Relaxed structures from a DFT study of randomly placed Al atoms on Mo sites in Al8Mo3 (C2/m); 6.1 per 100 lattice sites, or 22% of the Mo sites

They can include metastable forms, forms that only their symmetry keeps from distorting, and reference structures, such as a clean host or a free molecule. Many lattices were held, and may come from another functional. Learned potentials proposed many of the starting structures, and made any amorphous part.

A periodic cell (156 Al and 42 Mo atoms), relaxed in PBEsol with the lattice free:
198
Lattice="-2.5431 -9.1798 -9.9219 -13.6419 5.5001 0.1821 2.0181 11.022 -9.9896" pbc="T T T"
Mo -0.565 1.881 -19.856
Al -5.129 3.624 -19.74
Al -12.284 5.547 -18.854
Al -1.269 3.676 -18.127
Al -5.845 5.565 -18.052
Al -10.379 7.465 -17.972
Al -3.941 3.632 -17.21
Al -8.525 5.511 -17.153
Al -3.967 -0.023 -16.992
Al -13.052 7.352 -16.972
Al -12.972 3.632 -16.901
Mo -2.077 1.832 -16.492
Mo -6.641 3.626 -16.488
Mo -2.088 5.473 -16.499
Mo -11.17 5.549 -16.412
Mo -6.632 7.389 -16.398
Al -11.144 9.163 -15.861
Al -11.127 1.755 -15.835
Al -4.788 1.968 -15.366
Al -4.749 5.361 -15.445
Al -0.328 3.659 -15.312
Al -9.347 3.766 -15.272
Al -13.895 5.524 -15.159
Al -9.242 7.253 -15.226
Al -9.191 -0.023 -15.111
Al -13.959 1.87 -15.074
Al -2.73 7.343 -14.562
Al -2.74 0.009 -14.469
Al -7.416 1.979 -14.465
Al -2.816 3.678 -14.482
Al -7.356 5.426 -14.509
Al -7.436 9.288 -14.488
Al -11.902 3.851 -14.278
Al -11.909 7.18 -14.261
Al -11.954 11.125 -14.257
Al -11.957 -0.015 -14.084
Al -5.534 7.354 -13.855
Al -5.546 -0.044 -13.714
Mo -0.982 1.838 -13.352
Mo -5.476 3.738 -13.374
Mo -0.975 5.512 -13.372
Mo -5.54 -3.713 -13.312
Mo -9.988 5.544 -13.292
Mo -10.056 9.144 -13.325
Mo -10.089 -1.865 -13.239
Mo -10.042 1.83 -13.248
Mo -14.603 0.003 -13.123
Mo -14.618 3.706 -13.11
Al -3.639 -1.881 -12.659
Al -3.646 1.877 -12.703
Al -3.645 5.543 -12.73
Al 0.873 7.335 -12.661
Al -3.627 9.191 -12.75
Al -3.661 -5.472 -12.591
Al -8.17 -0.023 -12.588
Al -8.143 3.732 -12.609
Al -8.194 7.373 -12.596
Al -12.725 9.158 -12.572
Al -8.182 11.012 -12.571
Al -12.715 1.923 -12.54
Al -12.737 5.518 -12.409
Al -6.289 1.818 -11.834
Al -6.268 5.713 -11.785
Al -1.778 7.312 -11.771
Al -6.295 9.071 -11.771
Al -1.755 -3.675 -11.662
Al -6.321 -1.839 -11.703
Al -1.784 0.031 -11.665
Al -1.785 3.686 -11.721
Al -10.783 3.733 -11.56
Al -10.837 10.916 -11.605
Al -10.826 0.009 -11.498
Al -10.848 7.334 -11.523
Al -4.399 3.728 -10.875
Al 0.145 9.256 -10.912
Al -4.424 -3.679 -10.805
Al -4.416 0.014 -10.817
Al -8.934 1.853 -10.752
Al 0.145 5.45 -10.837
Al -4.396 7.374 -10.774
Al -8.92 9.169 -10.75
Al -4.403 10.94 -10.848
Al -8.929 12.834 -10.753
Al -8.975 -5.508 -10.733
Al -8.933 -1.909 -10.746
Al -13.475 -0.048 -10.658
Al -8.905 5.593 -10.743
Al -13.522 3.685 -10.602
Al -13.477 7.418 -10.619
Mo -2.465 9.154 -10.145
Al -7.008 0.06 -9.988
Mo -7.042 10.979 -9.956
Mo -2.539 -5.54 -9.948
Mo -7.06 -3.766 -9.95
Mo -11.646 -1.966 -9.916
Mo -2.556 -1.872 -9.907
Mo -2.523 1.893 -9.918
Al -7.065 3.718 -9.944
Mo -2.506 5.545 -9.939
Mo -7.049 7.454 -9.875
Al -11.561 12.864 -9.917
Mo -7.099 14.693 -9.863
Al -11.699 1.909 -9.65
Al -11.697 5.481 -9.696
Mo -11.64 9.25 -9.694
Al -0.653 10.907 -9.065
Al -5.207 -5.476 -9.021
Al -9.759 -3.674 -8.96
Al -14.307 -1.879 -8.954
Al -5.235 -1.887 -9.039
Al -9.803 -0.065 -8.953
Al -0.648 0.037 -9
Al -5.209 1.882 -9.049
Al -0.62 3.691 -9.024
Al -5.241 5.581 -9.031
Al -0.68 7.405 -9.041
Al -5.217 9.186 -9.024
Al -5.254 12.81 -9.001
Al -9.792 3.725 -8.906
Al -9.727 7.408 -8.925
Al -9.684 10.971 -8.933
Al -14.326 1.789 -8.807
Al -7.837 -1.799 -8.166
Al -3.294 0.013 -8.17
Al -3.317 3.733 -8.193
Al -3.299 7.489 -8.164
Al 1.317 9.134 -8.166
Al -3.296 -3.701 -8.139
Al -7.916 1.798 -8.13
Al -3.285 10.799 -8.124
Al -7.918 5.651 -8.015
Al -7.85 9.203 -8.037
Al -12.314 11.09 -7.967
Al -7.881 12.73 -8.046
Al -12.428 -0.23 -7.932
Al -12.338 7.323 -7.901
Al -12.424 3.752 -7.792
Al -1.405 5.508 -7.281
Al -1.444 -1.881 -7.167
Al -5.987 0.056 -7.231
Al -1.423 1.927 -7.166
Al -5.991 7.37 -7.204
Al -5.975 10.986 -7.19
Al -5.984 -3.664 -7.114
Al -10.509 -1.859 -7.108
Al -10.58 1.786 -7.074
Al -6.028 3.676 -7.121
Al -15.07 -0.075 -6.977
Al -10.5 5.552 -6.965
Al -10.465 9.223 -6.98
Mo -4.097 1.872 -6.561
Mo -4.102 -1.826 -6.528
Mo -8.708 3.611 -6.455
Mo 0.51 3.75 -6.528
Mo -4.126 5.535 -6.549
Mo 0.435 7.338 -6.495
Mo -8.726 -0.013 -6.426
Mo -13.256 1.738 -6.344
Mo -4.152 9.156 -6.291
Al -8.618 7.428 -5.964
Al -13.221 5.498 -5.917
Al -6.81 -1.66 -5.451
Al -2.261 7.158 -5.455
Al -2.269 -3.709 -5.406
Al -2.337 0 -5.404
Al -6.836 1.82 -5.358
Al -2.279 3.754 -5.416
Al -6.864 5.407 -5.292
Al -11.344 0.089 -5.194
Al -11.352 3.504 -5.207
Al -11.384 7.455 -5.16
Al -4.836 0.011 -4.563
Al -0.32 2.032 -4.485
Al -4.817 3.686 -4.547
Al -0.292 5.478 -4.529
Al -4.897 7.147 -4.545
Al -9.359 1.814 -4.418
Al -9.456 5.364 -4.381
Al -13.979 3.491 -4.313
Mo -2.949 1.867 -3.464
Mo -3.004 -1.856 -3.41
Mo -12.109 5.479 -3.388
Mo -7.522 0.012 -3.329
Mo -7.55 3.627 -3.318
Mo -12.113 1.817 -3.224
Al -1.116 0.013 -2.863
Al -5.665 1.836 -2.8
Al -5.661 5.446 -2.65
Al -10.245 3.612 -2.581
Al -10.216 7.27 -2.556
Al -3.795 0.05 -1.829
Al -3.793 3.601 -1.772
Al -12.928 3.757 -1.658
Al -8.343 5.44 -1.693
Al -8.313 1.817 -1.644
Al -12.893 7.28 -1.63
Al -1.849 1.793 -0.924
Al -10.993 5.46 -0.771

A periodic cell (156 Al and 42 Mo atoms), relaxed in PBEsol with the lattice free:
198
Lattice="-7.0754 -7.376 -9.8175 -9.0622 11.096 0.0827 6.5214 9.2714 -10.0179" pbc="T T T"
Al -3.222 5.586 -18.909
Al -7.723 11.181 -18.883
Al -5.814 9.337 -18.05
Al -1.32 3.569 -17.988
Al -5.875 5.58 -17.998
Al -10.346 11.185 -17.914
Al -3.984 7.43 -17.071
Al -8.499 9.336 -17.097
Al -3.943 3.628 -17.043
Al -8.458 13.007 -17.033
Mo -2.092 5.558 -16.466
Mo -6.709 3.717 -16.336
Mo -6.628 7.493 -16.341
Mo -6.691 11.104 -16.348
Al -6.604 14.88 -16.014
Al -2.119 1.745 -15.915
Al -11.156 9.339 -15.846
Al -4.821 5.436 -15.36
Al -0.319 7.276 -15.392
Al -4.729 9.448 -15.363
Al -4.787 12.941 -15.286
Al -4.914 1.882 -15.169
Al -0.361 3.744 -15.243
Al -9.27 7.419 -15.183
Al -9.234 11.133 -15.121
Al -2.831 7.329 -14.504
Al -2.83 11.262 -14.518
Al -7.41 1.855 -14.359
Al -7.401 5.533 -14.408
Al -7.376 9.346 -14.422
Al -2.915 3.796 -14.342
Al 1.594 5.535 -14.315
Al -11.932 7.318 -14.268
Al -7.378 12.9 -14.313
Al -2.95 0.003 -14.159
Al -1.001 9.37 -13.904
Al -5.529 7.437 -13.751
Mo -5.539 14.854 -13.371
Mo -1.038 1.841 -13.276
Mo -1.059 5.532 -13.318
Mo -5.463 11.166 -13.27
Mo -5.585 0.009 -13.219
Mo -5.616 3.71 -13.225
Mo -10.032 5.698 -13.214
Mo -10.037 9.306 -13.2
Al 0.823 7.457 -12.736
Al -3.644 9.282 -12.702
Al 0.871 11.143 -12.725
Al -3.619 13.001 -12.651
Al -3.619 16.69 -12.653
Al 0.844 3.699 -12.609
Al -3.715 5.563 -12.582
Al -3.69 -1.866 -12.55
Al -8.209 -0.096 -12.529
Al -3.716 1.905 -12.543
Al -8.214 3.816 -12.526
Al -8.175 7.448 -12.538
Al -8.134 11.117 -12.513
Al -12.735 5.631 -12.424
Al 2.742 5.588 -11.75
Al -1.804 7.542 -11.829
Al 2.724 9.247 -11.808
Al -1.738 10.997 -11.776
Al -10.827 3.779 -11.658
Al -6.323 5.715 -11.676
Al -6.268 9.12 -11.717
Al -1.788 14.829 -11.695
Al -6.332 -1.868 -11.573
Al -1.777 0.03 -11.612
Al -6.398 1.857 -11.621
Al -1.813 3.719 -11.637
Al -10.841 7.477 -11.583
Al -6.258 13.04 -11.631
Al 4.675 7.439 -10.958
Al -4.416 0.015 -10.752
Al -8.996 1.848 -10.77
Al 0.136 1.921 -10.785
Al -4.467 3.722 -10.758
Al 0.101 5.615 -10.842
Al 0.112 9.223 -10.813
Al -4.377 11.063 -10.802
Al 0.108 12.947 -10.822
Al -4.398 14.92 -10.796
Al -4.401 -3.653 -10.719
Al -8.97 -1.899 -10.687
Al -13.426 3.768 -10.685
Al -8.942 5.647 -10.712
Al -4.421 7.428 -10.744
Al -8.905 9.234 -10.688
Mo 2.002 7.364 -9.988
Al 1.973 11.096 -9.976
Mo 1.981 14.795 -9.961
Mo -2.487 16.773 -10.035
Mo -7.083 -0.009 -9.865
Al -11.549 1.899 -9.918
Mo -2.546 1.869 -9.886
Mo -7.108 3.74 -9.897
Mo 1.997 3.807 -9.943
Mo -2.56 5.587 -9.938
Mo -11.578 5.663 -9.87
Mo -2.557 9.19 -9.919
Mo -11.563 9.297 -9.853
Al -7.002 11.091 -9.91
Mo -7.06 -3.703 -9.796
Al -2.596 12.968 -9.821
Mo -7.082 7.395 -9.736
Al -0.638 3.753 -9.05
Al 3.897 9.177 -9.106
Al -0.664 14.879 -9.077
Al -5.161 -1.819 -8.961
Al -5.196 1.833 -8.996
Al -9.769 3.794 -9.01
Al -5.208 5.572 -9.016
Al -0.687 7.408 -9.037
Al -5.187 9.22 -8.963
Al -0.714 11.036 -9.018
Al -5.211 13.039 -9.008
Al -5.141 16.769 -9.039
Al -9.735 -0.058 -8.941
Al -14.196 5.578 -8.898
Al -9.724 7.438 -8.932
Al -9.735 11.129 -8.9
Al -3.268 3.717 -8.192
Al 1.275 5.6 -8.156
Al 1.252 9.225 -8.156
Al -7.803 -1.837 -8.051
Al -7.832 1.885 -8.137
Al -7.833 5.551 -8.084
Al -3.326 7.438 -8.091
Al -3.373 10.991 -8.063
Al -7.781 12.967 -8.091
Al -3.319 15.047 -8.072
Al -3.293 -0.069 -8.029
Al -12.372 3.826 -7.955
Al -12.329 7.454 -8
Al -7.77 9.266 -8.014
Al -5.942 3.739 -7.257
Al -10.522 1.917 -7.18
Al -1.403 1.906 -7.213
Al -1.413 5.527 -7.245
Al -10.494 5.596 -7.16
Al -1.468 9.209 -7.166
Al -1.462 13 -7.232
Al -5.938 -3.75 -7.121
Al -5.952 7.309 -7.122
Al 3.118 7.406 -7.116
Al -10.456 9.271 -7.139
Al -5.957 11.158 -7.106
Al -5.936 14.861 -7.13
Al -5.957 0.055 -7.043
Mo 0.48 3.728 -6.554
Mo -4.094 13.028 -6.569
Mo -4.083 1.928 -6.54
Mo -8.657 3.724 -6.5
Mo -4.07 5.473 -6.543
Mo 0.429 7.383 -6.499
Mo -8.605 0.074 -6.441
Mo -8.612 7.399 -6.425
Mo -8.615 11.118 -6.418
Al -4.089 -1.918 -6.058
Al -4.142 9.18 -6.061
Al -2.188 0.112 -5.393
Al -6.752 2.108 -5.431
Al -2.24 3.696 -5.407
Al -2.246 7.16 -5.377
Al -2.285 11.272 -5.411
Al -6.806 5.468 -5.337
Al 2.177 5.534 -5.343
Al -6.834 9.225 -5.292
Al -6.834 13.017 -5.336
Al -11.165 7.403 -5.214
Al -4.769 0.166 -4.511
Al -0.286 1.895 -4.538
Al -4.786 3.735 -4.519
Al -9.336 5.548 -4.455
Al -0.317 5.463 -4.527
Al -4.827 7.102 -4.475
Al -4.847 11.386 -4.503
Al -9.356 9.288 -4.444
Al -2.966 9.217 -3.647
Mo -3.028 -1.886 -3.467
Mo -2.961 1.846 -3.433
Mo 1.533 3.698 -3.408
Mo -2.961 5.433 -3.376
Mo -7.514 3.738 -3.322
Mo -7.474 7.387 -3.331
Mo -7.482 11.127 -3.344
Al -5.57 9.26 -2.795
Al -1.113 0.021 -2.746
Al -1.12 3.663 -2.708
Al -5.643 5.478 -2.613
Al 0.748 1.865 -1.789
Al -3.76 7.334 -1.796
Al -3.799 3.64 -1.742
Al -8.263 9.289 -1.746
Al -1.865 1.82 -0.902
Al -6.366 7.376 -0.865
Mo -9.025 11.111 -0.002

A periodic cell (156 Al and 42 Mo atoms), relaxed in PBEsol with the lattice free:
198
Lattice="-2.5221 -9.2328 -9.8612 -13.6488 5.5508 0.1943 6.5606 9.2295 -9.9904" pbc="T T T"
Al 3.285 1.845 -18.083
Al -1.294 3.681 -18.127
Al -5.839 5.518 -18.01
Al 0.574 1.841 -17.11
Al -3.993 3.728 -17.105
Al -8.516 5.569 -16.962
Al -4.011 0.023 -16.939
Mo 2.461 0.015 -16.459
Mo -2.13 1.858 -16.466
Mo 2.473 3.67 -16.49
Mo -2.075 5.45 -16.445
Mo -6.704 3.718 -16.314
Mo -6.612 7.365 -16.342
Al -0.237 -3.508 -15.256
Al -0.218 0 -15.307
Al -4.791 2.062 -15.337
Al -0.247 3.63 -15.289
Al -9.371 3.747 -15.167
Al -4.839 5.44 -15.214
Al -9.294 0.141 -15.109
Al -9.378 7.357 -15.144
Al -2.73 0.028 -14.459
Al 1.729 1.824 -14.474
Al 1.751 -1.813 -14.443
Al -7.401 1.975 -14.41
Al -2.783 3.689 -14.421
Al 1.775 5.435 -14.446
Al -7.401 9.064 -14.367
Al -2.846 -3.519 -14.301
Al -7.377 5.545 -14.348
Al -2.827 7.021 -14.315
Al -11.985 0.237 -14.187
Al -5.524 0.06 -13.809
Mo -1.036 -5.475 -13.312
Mo -1.013 -1.812 -13.256
Mo -0.959 1.812 -13.32
Mo 3.616 3.665 -13.345
Mo -0.953 5.434 -13.262
Mo -5.539 -3.606 -13.193
Mo -10.096 -1.752 -13.226
Mo -5.519 3.646 -13.222
Mo -5.491 7.235 -13.22
Mo -10.066 1.875 -13.114
Mo -10.069 5.522 -13.143
Al -3.592 9.108 -12.781
Al -3.665 -1.753 -12.553
Al 0.915 -0.016 -12.64
Al -3.615 1.847 -12.642
Al 0.931 3.643 -12.646
Al -8.186 3.696 -12.571
Al 0.902 7.229 -12.567
Al -3.715 -5.444 -12.527
Al -8.193 -3.545 -12.481
Al -8.235 0.055 -12.534
Al -3.648 5.385 -12.496
Al -8.155 7.334 -12.509
Al -8.149 11.056 -12.526
Al -12.751 -1.752 -12.446
Al -12.785 1.949 -12.368
Al 2.801 1.82 -11.756
Al -6.26 -1.526 -11.73
Al -6.259 1.676 -11.673
Al 2.833 5.489 -11.674
Al -6.215 9.238 -11.72
Al -1.823 -7.315 -11.627
Al -6.386 -5.494 -11.58
Al -1.786 -3.653 -11.6
Al -1.754 0.018 -11.617
Al -1.72 3.608 -11.636
Al -6.325 5.423 -11.556
Al -1.783 7.251 -11.607
Al -10.872 -3.584 -11.478
Al -10.915 0.049 -11.505
Al -10.83 3.698 -11.475
Al 0.113 9.185 -10.887
Al -4.439 11.091 -10.856
Al 0.222 1.808 -10.799
Al 0.191 5.434 -10.752
Al -4.365 7.302 -10.752
Al 4.72 7.421 -10.849
Al -4.407 -3.601 -10.735
Al 0.175 -1.802 -10.735
Al -8.958 -1.691 -10.653
Al -4.374 3.574 -10.714
Al -8.912 5.564 -10.663
Al -8.869 9.162 -10.704
Al -13.508 -3.583 -10.606
Al -13.528 0.044 -10.575
Al -4.343 0.047 -10.611
Al -8.925 1.8 -10.639
Mo 2.133 3.644 -9.98
Al -2.554 9.297 -9.976
Mo -2.56 -9.14 -9.875
Mo -2.567 -5.522 -9.869
Al -7.051 -3.437 -9.86
Mo -2.451 1.833 -9.871
Mo -6.985 7.371 -9.94
Mo 2.022 7.368 -9.941
Al -7.022 11.076 -9.901
Al -2.59 12.844 -9.934
Mo -2.5 -1.837 -9.821
Mo -2.474 5.376 -9.811
Mo -11.527 5.538 -9.788
Mo -11.604 -1.72 -9.686
Mo -7.036 0.051 -9.74
Mo -11.604 1.866 -9.707
Al -7.056 3.514 -9.593
Al 3.933 5.529 -9.057
Al 3.876 9.261 -9.09
Al -0.719 11.053 -9.082
Al -5.217 -5.586 -8.981
Al -0.612 -3.678 -8.968
Al -0.564 0.053 -8.954
Al -0.544 3.589 -8.98
Al -5.168 5.521 -8.963
Al -0.645 7.331 -9.036
Al -5.204 9.209 -8.992
Al -5.261 13.001 -8.971
Al -9.769 -3.66 -8.924
Al -5.148 -1.743 -8.875
Al -9.663 7.403 -8.921
Al -14.3 -1.807 -8.811
Al -9.717 0.047 -8.846
Al -5.119 1.767 -8.801
Al -9.745 3.661 -8.818
Al -3.264 7.395 -8.167
Al 1.242 9.24 -8.204
Al -3.276 -3.708 -8.113
Al 1.351 1.857 -8.09
Al 1.302 5.453 -8.09
Al -3.41 11.087 -8.111
Al -3.283 3.55 -7.973
Al -7.801 5.697 -7.95
Al -7.807 9.183 -8.008
Al -7.847 12.936 -8.036
Al -7.811 -1.694 -7.853
Al -12.344 0.019 -7.941
Al -3.215 0.092 -7.912
Al -12.387 3.822 -7.845
Al -7.811 1.595 -7.744
Al 3.156 3.731 -7.251
Al 3.124 7.421 -7.274
Al -1.405 -5.562 -7.173
Al -1.392 5.522 -7.214
Al -5.941 7.403 -7.184
Al -5.968 -3.752 -7.072
Al -1.369 -1.896 -7.113
Al -10.452 5.567 -7.107
Al -6.048 11.121 -7.142
Al -10.506 -1.958 -7.017
Al -1.419 1.879 -7.041
Al -5.924 3.684 -7.028
Al -5.877 -0.061 -6.941
Al -10.502 1.863 -6.92
Mo 0.43 7.453 -6.564
Mo -4.109 5.596 -6.491
Mo -4.074 -1.977 -6.422
Mo -8.596 3.701 -6.414
Mo -4.159 9.236 -6.423
Mo -13.136 1.747 -6.259
Mo -8.7 11.132 -6.34
Al 0.389 0.114 -6.139
Al 0.403 3.765 -6.124
Al -8.63 7.528 -6.007
Al -4.102 1.845 -5.936
Al -8.683 -0.135 -5.787
Al -2.27 7.252 -5.463
Al -2.228 -3.772 -5.35
Al -2.35 -0.136 -5.269
Al -11.373 3.837 -5.29
Al -2.343 3.875 -5.284
Al -6.809 5.567 -5.299
Al -6.773 -2.076 -5.211
Al -11.404 -0.221 -5.24
Al -6.834 1.902 -5.174
Al -11.342 7.494 -5.163
Al -4.909 7.367 -4.558
Al -0.35 -1.848 -4.504
Al -0.496 1.906 -4.364
Al -9.373 2.067 -4.366
Al -4.915 3.887 -4.373
Al -9.43 5.542 -4.367
Al -4.921 -0.238 -4.34
Al -12.1 1.831 -3.677
Mo -7.527 -0.211 -3.36
Mo -3.081 1.86 -3.374
Mo -7.543 3.892 -3.352
Mo -2.977 -1.907 -3.305
Mo -12.15 5.751 -3.313
Al -1.143 0.002 -2.665
Al -5.721 1.829 -2.704
Al -10.261 3.811 -2.597
Al -8.356 1.849 -1.844
Al -3.826 -0.036 -1.736
Al -12.834 3.723 -1.699
Al -1.936 1.86 -0.896
Al -6.483 3.68 -0.881
Mo -4.598 1.808 -0.022

A periodic cell (144 Al and 54 Mo atoms), relaxed in PBEsol with the lattice free:
198
Lattice="-2.6908 -9.0547 -9.8232 -13.7447 5.4328 -0.0042 1.8911 10.8666 -9.8229" pbc="T T T"
Al -1.51 3.623 -17.888
Al -6.092 5.434 -17.89
Al -10.674 7.245 -17.891
Al -4.205 0.001 -16.921
Al -8.787 1.812 -16.922
Al -13.368 3.623 -16.923
Al -4.205 3.623 -16.921
Al -8.787 5.434 -16.922
Al -13.368 7.245 -16.924
Mo -2.315 1.812 -16.298
Mo -6.897 3.623 -16.3
Mo -11.478 5.434 -16.301
Mo -2.315 5.434 -16.299
Mo -6.897 7.245 -16.3
Mo -11.478 9.056 -16.301
Al -5.044 -1.81 -15.142
Al -9.626 0.001 -15.143
Al -14.207 1.812 -15.145
Al -5.044 1.812 -15.142
Al -9.625 3.623 -15.143
Al -0.462 3.623 -15.141
Al -14.207 5.434 -15.145
Al -5.044 5.434 -15.142
Al -9.625 7.245 -15.144
Al -3.028 0 -14.329
Al -7.609 1.811 -14.33
Al -12.191 3.622 -14.332
Al -3.028 3.622 -14.329
Al -7.609 5.433 -14.331
Al -12.191 7.244 -14.332
Al -3.028 7.244 -14.329
Al -7.609 9.055 -14.331
Al -12.191 10.866 -14.332
Mo -5.757 -3.622 -13.173
Mo -10.339 -1.811 -13.174
Mo -14.92 0 -13.176
Mo -5.757 0 -13.173
Mo -10.339 1.811 -13.174
Mo -1.176 1.811 -13.172
Mo -14.92 3.622 -13.176
Mo -5.757 3.622 -13.173
Mo -10.339 5.433 -13.175
Mo -1.175 5.433 -13.172
Mo -5.757 7.244 -13.173
Mo -10.339 9.055 -13.175
Al -3.867 -1.811 -12.55
Al -8.449 0 -12.552
Al -13.03 1.811 -12.553
Al -3.867 1.811 -12.55
Al -8.449 3.622 -12.552
Al -13.03 5.433 -12.553
Al -3.867 5.433 -12.551
Al -8.449 7.244 -12.552
Al -13.03 9.055 -12.553
Al -3.867 9.056 -12.551
Al -8.448 10.866 -12.552
Al 0.715 7.244 -12.549
Al -6.561 -5.433 -11.582
Al -11.143 -3.622 -11.583
Al -1.98 -3.622 -11.581
Al -15.724 -1.811 -11.585
Al -6.561 -1.811 -11.582
Al -11.143 0 -11.584
Al -1.98 0 -11.581
Al -6.561 1.811 -11.582
Al -11.143 3.622 -11.584
Al -1.98 3.622 -11.581
Al -6.561 5.434 -11.582
Al -11.143 7.244 -11.584
Al -1.979 7.244 -11.581
Al -6.561 9.056 -11.583
Al -11.143 10.866 -11.584
Al -4.601 -7.244 -10.709
Al -9.182 -5.433 -10.71
Al -13.764 -3.622 -10.711
Al -4.601 -3.622 -10.709
Al -9.182 -1.811 -10.71
Al -13.764 0 -10.712
Al -4.601 0 -10.709
Al -9.183 1.811 -10.711
Al -13.764 3.622 -10.712
Al -4.601 3.623 -10.709
Al -9.182 5.434 -10.711
Al -0.019 5.434 -10.708
Al -13.764 7.244 -10.712
Al -4.601 7.245 -10.709
Al -9.182 9.056 -10.711
Al -0.019 9.056 -10.708
Al -4.6 10.867 -10.71
Al -9.182 12.677 -10.711
Mo -2.691 -5.433 -9.824
Mo -7.273 -3.622 -9.825
Mo -11.854 -1.811 -9.826
Mo -2.691 -1.811 -9.824
Mo -7.273 0 -9.825
Mo -11.855 1.811 -9.827
Mo -2.691 1.812 -9.824
Mo -7.273 3.622 -9.825
Mo -11.854 5.433 -9.827
Mo -2.691 5.434 -9.824
Mo -7.273 7.245 -9.825
Mo -11.854 9.055 -9.826
Mo -2.691 9.055 -9.824
Mo -7.273 10.867 -9.826
Mo -11.854 12.677 -9.827
Al -5.363 -5.433 -8.94
Al -9.945 -3.622 -8.941
Al -14.526 -1.811 -8.943
Al -5.363 -1.811 -8.94
Al -9.945 0 -8.942
Al -0.781 0.001 -8.939
Al -14.526 1.811 -8.943
Al -5.363 1.811 -8.94
Al -9.944 3.622 -8.942
Al -0.781 3.623 -8.939
Al -5.363 5.434 -8.94
Al -9.944 7.245 -8.941
Al -0.781 7.245 -8.939
Al -5.363 9.056 -8.94
Al -9.944 10.866 -8.942
Al -0.781 10.867 -8.939
Al -5.363 12.678 -8.941
Al -9.944 14.489 -8.942
Al -3.401 -3.622 -8.066
Al -7.983 -1.811 -8.067
Al -12.565 0 -8.069
Al -3.401 0 -8.066
Al -7.983 1.811 -8.068
Al -12.564 3.622 -8.069
Al -3.401 3.622 -8.066
Al -7.983 5.433 -8.067
Al -12.564 7.244 -8.069
Al -3.401 7.245 -8.066
Al -7.982 9.056 -8.067
Al 1.181 9.056 -8.065
Al -12.564 10.867 -8.069
Al -3.401 10.867 -8.066
Al -7.983 12.678 -8.067
Al -6.096 -3.622 -7.098
Al -10.678 -1.811 -7.1
Al -1.515 -1.81 -7.097
Al -15.259 0 -7.101
Al -6.096 0 -7.098
Al -10.678 1.811 -7.1
Al -1.514 1.812 -7.097
Al -6.096 3.623 -7.099
Al -10.678 5.433 -7.1
Al -1.514 5.434 -7.097
Al -6.096 7.244 -7.099
Al -10.678 9.055 -7.1
Mo -4.206 -1.81 -6.476
Mo -8.788 0 -6.477
Mo -13.369 1.811 -6.479
Mo -4.206 1.812 -6.476
Mo -8.788 3.622 -6.478
Mo 0.376 3.623 -6.475
Mo -13.369 5.433 -6.479
Mo -4.206 5.434 -6.476
Mo -8.788 7.245 -6.478
Mo 0.376 7.245 -6.475
Mo -4.206 9.056 -6.476
Mo -8.788 10.867 -6.478
Al -2.353 -3.622 -5.318
Al -6.935 -1.811 -5.32
Al -11.516 0 -5.321
Al -2.353 0 -5.318
Al -6.935 1.811 -5.32
Al -11.516 3.622 -5.321
Al -2.353 3.622 -5.319
Al -6.935 5.433 -5.32
Al -11.516 7.244 -5.321
Al -4.919 0 -4.507
Al -9.5 1.811 -4.508
Al -0.337 1.811 -4.505
Al -14.082 3.622 -4.509
Al -4.918 3.622 -4.507
Al -9.5 5.432 -4.508
Al -0.337 5.433 -4.506
Al -4.918 7.244 -4.507
Al -9.5 9.055 -4.508
Mo -7.648 0 -3.351
Mo -12.229 1.81 -3.352
Mo -7.648 3.622 -3.351
Mo -12.23 5.432 -3.352
Mo -3.066 -1.811 -3.349
Mo -3.066 1.81 -3.35
Al -1.176 0 -2.727
Al -5.758 1.811 -2.728
Al -10.34 3.621 -2.73
Al -1.176 3.622 -2.727
Al -5.758 5.432 -2.729
Al -10.34 7.243 -2.73
Al -3.87 0 -1.759
Al -8.452 1.811 -1.76
Al -13.034 3.622 -1.761
Mo -0.001 0 0
Mo -4.582 1.811 -0.001
Mo -9.164 3.622 -0.003
